Relaxed structures from a DFT study of Bi on Si's site next to interstitial C in Si (Fd-3m)

They can include metastable forms, forms that only their symmetry keeps from distorting, and reference structures, such as a clean host or a free molecule. Many lattices were held, and may come from another functional. Learned potentials proposed many of the starting structures, and made any amorphous part.

A supercell with the defect (1 Bi, 1 C and 63 Si atoms, charge +1), relaxed in r2SCAN:
65
Lattice="10.8884 0 0 0 0 10.8885 0 -10.8885 0" pbc="T T T"
Si 8.889 -7.483 0.671
Si 0.674 -4.815 0.675
Si 6.116 -4.78 0.662
Si 8.853 -2.046 0.663
Si 6.232 -10.064 0.797
Si 3.251 -2.17 0.83
Si 0.574 -10.326 0.891
Si 3.502 -7.423 0.877
Si 7.506 -6.12 2.015
Si 10.204 -3.426 2.017
Si 7.499 -0.698 2.043
Si 10.161 -8.828 2.126
Si 2.025 -6.097 2.113
Si 4.784 -3.425 2.054
Si 4.816 -8.825 2.18
Si 2.015 -0.731 2.183
Si 8.808 -10.222 3.42
Si 0.667 -7.477 3.448
Si 6.167 -7.441 3.438
Si 8.836 -4.758 3.393
Si 3.404 -4.746 3.418
Si 0.628 -2.095 3.443
Si 6.121 -2.039 3.404
Si 3.406 -10.214 3.457
Si 7.481 -8.838 4.749
Si 4.786 -6.082 4.744
Si 10.17 -0.695 4.745
Si 2.038 -8.837 4.782
Si 10.186 -6.101 4.773
Si 2.04 -3.402 4.752
Si 7.484 -3.397 4.762
Si 4.775 -0.692 4.779
Si 0.621 -10.219 6.072
Si 6.154 -10.215 6.097
Si 8.795 -7.475 6.093
Si 3.418 -7.425 6.075
Si 6.128 -4.755 6.131
Si 0.658 -4.714 6.097
Si 3.403 -2.072 6.101
Si 8.844 -2.046 6.129
Si 4.857 -8.765 7.372
Si 10.14 -8.838 7.401
Si 2.051 -6.032 7.399
Si 1.98 -0.732 7.372
Si 7.485 -6.113 7.487
Si 4.751 -3.422 7.477
Si 10.21 -3.385 7.495
Si 7.521 -0.65 7.47
Si 3.115 -9.877 8.378
Si 0.729 -7.513 8.595
Si 6.213 -2.108 8.743
Si 8.861 -10.181 8.849
Si 8.902 -4.812 8.847
Si 6.123 -7.469 8.855
Si 3.385 -4.765 8.856
Si 0.684 -2.023 8.857
C 1.955 -8.744 9.058
Si 7.518 -8.805 10.196
Si 10.305 -6.221 10.164
Si 4.734 -6.142 10.205
Si 1.999 -3.433 10.21
Si 7.515 -3.437 10.204
Si 10.212 -0.662 10.207
Bi 4.573 -0.518 10.152
Si 2.042 -8.902 10.785

A supercell with the defect (1 Bi, 1 C and 63 Si atoms, charge +1), relaxed in HSE06:
65
Lattice="10.8884 0 0 0 0 10.8885 0 -10.8885 0" pbc="T T T"
Si 8.889 -7.482 0.672
Si 0.674 -4.815 0.675
Si 6.116 -4.78 0.661
Si 8.853 -2.045 0.663
Si 6.228 -10.067 0.794
Si 3.254 -2.166 0.827
Si 0.572 -10.326 0.894
Si 3.506 -7.418 0.882
Si 7.507 -6.119 2.014
Si 10.204 -3.425 2.016
Si 7.499 -0.697 2.042
Si 10.161 -8.827 2.127
Si 2.025 -6.095 2.114
Si 4.784 -3.424 2.053
Si 4.817 -8.826 2.18
Si 2.016 -0.73 2.182
Si 8.807 -10.222 3.42
Si 0.668 -7.478 3.449
Si 6.168 -7.44 3.437
Si 8.836 -4.757 3.393
Si 3.404 -4.743 3.42
Si 0.629 -2.095 3.442
Si 6.122 -2.04 3.404
Si 3.406 -10.214 3.458
Si 7.482 -8.838 4.749
Si 4.785 -6.084 4.744
Si 10.169 -0.695 4.743
Si 2.038 -8.838 4.785
Si 10.186 -6.101 4.772
Si 2.039 -3.401 4.752
Si 7.484 -3.397 4.762
Si 4.775 -0.692 4.778
Si 0.62 -10.221 6.073
Si 6.153 -10.214 6.096
Si 8.795 -7.474 6.092
Si 3.417 -7.426 6.078
Si 6.127 -4.756 6.131
Si 0.659 -4.714 6.097
Si 3.403 -2.073 6.1
Si 8.843 -2.046 6.129
Si 4.856 -8.766 7.372
Si 10.14 -8.839 7.399
Si 2.048 -6.034 7.4
Si 1.98 -0.734 7.371
Si 7.485 -6.114 7.487
Si 4.75 -3.423 7.476
Si 10.21 -3.385 7.494
Si 7.52 -0.649 7.468
Si 3.114 -9.88 8.376
Si 0.732 -7.52 8.594
Si 6.208 -2.105 8.744
Si 8.86 -10.182 8.848
Si 8.902 -4.812 8.848
Si 6.123 -7.47 8.855
Si 3.384 -4.766 8.856
Si 0.683 -2.024 8.857
C 1.958 -8.75 9.066
Si 7.518 -8.805 10.196
Si 10.309 -6.224 10.163
Si 4.735 -6.141 10.204
Si 2 -3.432 10.209
Si 7.515 -3.436 10.203
Si 10.213 -0.66 10.205
Bi 4.573 -0.516 10.151
Si 2.04 -8.896 10.789

A supercell with the defect (1 Bi, 1 C and 63 Si atoms, charge +1), relaxed in PBEsol:
65
Lattice="10.8884 0 0 0 0 10.8885 0 -10.8885 0" pbc="T T T"
Si 8.895 -7.486 0.673
Si 0.673 -4.817 0.681
Si 6.12 -4.785 0.661
Si 8.856 -2.051 0.659
Si 6.228 -10.058 0.802
Si 3.254 -2.177 0.84
Si 0.577 -10.348 0.904
Si 3.501 -7.441 0.854
Si 7.512 -6.123 2.015
Si 10.205 -3.426 2.02
Si 7.499 -0.703 2.034
Si 10.172 -8.826 2.126
Si 2.025 -6.114 2.1
Si 4.796 -3.428 2.055
Si 4.814 -8.82 2.187
Si 2.02 -0.744 2.202
Si 8.807 -10.225 3.409
Si 6.165 -7.431 3.44
Si 3.403 -4.755 3.402
Si 8.837 -4.759 3.395
Si 6.125 -2.037 3.406
Si 3.407 -10.213 3.462
Si 0.673 -7.48 3.454
Si 0.619 -2.099 3.456
Si 7.479 -8.838 4.738
Si 4.784 -6.072 4.748
Si 2.042 -3.414 4.742
Si 2.041 -8.839 4.793
Si 10.187 -6.101 4.775
Si 7.486 -3.395 4.763
Si 4.778 -0.691 4.782
Si 10.165 -0.686 4.75
Si 0.62 -10.215 6.085
Si 6.161 -10.216 6.097
Si 8.79 -7.477 6.088
Si 3.421 -7.424 6.082
Si 0.658 -4.712 6.099
Si 6.127 -4.745 6.138
Si 3.405 -2.084 6.09
Si 8.844 -2.044 6.133
Si 4.876 -8.753 7.374
Si 10.138 -8.829 7.408
Si 2.059 -6.022 7.402
Si 1.979 -0.748 7.363
Si 7.488 -6.107 7.482
Si 4.752 -3.412 7.486
Si 10.216 -3.378 7.499
Si 7.525 -0.643 7.476
Si 3.106 -9.868 8.336
Si 0.719 -7.486 8.596
Si 8.9 -4.804 8.843
Si 6.204 -2.088 8.753
Si 8.864 -10.174 8.854
Si 6.132 -7.458 8.859
Si 3.389 -4.757 8.86
Si 0.689 -2.021 8.864
C 1.892 -8.786 9.023
Si 7.517 -8.803 10.198
Si 10.297 -6.211 10.166
Si 4.734 -6.139 10.203
Si 2 -3.434 10.216
Si 7.508 -3.433 10.2
Si 10.212 -0.661 10.208
Bi 4.538 -0.488 10.16
Si 2.069 -8.966 10.761

A supercell with the defect (1 Bi, 1 C and 63 Si atoms, charge +1), relaxed in RPBE:
65
Lattice="10.8884 0 0 0 0 10.8885 0 -10.8885 0" pbc="T T T"
Si 8.891 -7.484 0.671
Si 0.673 -4.818 0.677
Si 6.117 -4.785 0.658
Si 8.854 -2.051 0.661
Si 6.234 -10.06 0.803
Si 3.248 -2.18 0.839
Si 0.572 -10.338 0.893
Si 3.511 -7.432 0.874
Si 7.509 -6.122 2.013
Si 10.205 -3.427 2.018
Si 7.5 -0.703 2.039
Si 10.167 -8.826 2.125
Si 2.025 -6.108 2.106
Si 4.792 -3.429 2.054
Si 4.821 -8.823 2.191
Si 2.015 -0.736 2.189
Si 8.809 -10.225 3.414
Si 6.171 -7.434 3.443
Si 3.405 -4.751 3.409
Si 8.836 -4.759 3.393
Si 0.623 -2.096 3.449
Si 6.123 -2.04 3.405
Si 3.406 -10.215 3.458
Si 0.671 -7.48 3.451
Si 7.485 -8.838 4.744
Si 4.785 -6.078 4.748
Si 2.042 -3.406 4.745
Si 10.167 -0.692 4.748
Si 2.04 -8.841 4.789
Si 10.186 -6.101 4.772
Si 7.485 -3.398 4.763
Si 4.775 -0.693 4.779
Si 0.62 -10.219 6.079
Si 6.159 -10.217 6.093
Si 8.794 -7.475 6.091
Si 3.418 -7.425 6.079
Si 6.127 -4.75 6.135
Si 0.655 -4.709 6.094
Si 3.404 -2.077 6.097
Si 8.843 -2.046 6.131
Si 4.871 -8.759 7.369
Si 10.137 -8.835 7.404
Si 2.05 -6.026 7.398
Si 1.978 -0.741 7.37
Si 7.486 -6.111 7.486
Si 4.75 -3.418 7.483
Si 10.211 -3.382 7.497
Si 7.521 -0.648 7.472
Si 3.11 -9.865 8.353
Si 0.712 -7.491 8.596
Si 6.208 -2.099 8.748
Si 8.86 -10.18 8.85
Si 8.898 -4.806 8.846
Si 6.127 -7.465 8.856
Si 3.384 -4.763 8.857
Si 0.685 -2.023 8.861
C 1.945 -8.731 9.045
Si 7.518 -8.805 10.196
Si 10.296 -6.214 10.165
Si 4.732 -6.143 10.202
Si 1.998 -3.436 10.212
Si 7.51 -3.435 10.202
Si 10.209 -0.663 10.205
Bi 4.549 -0.499 10.158
Si 2.069 -8.939 10.781
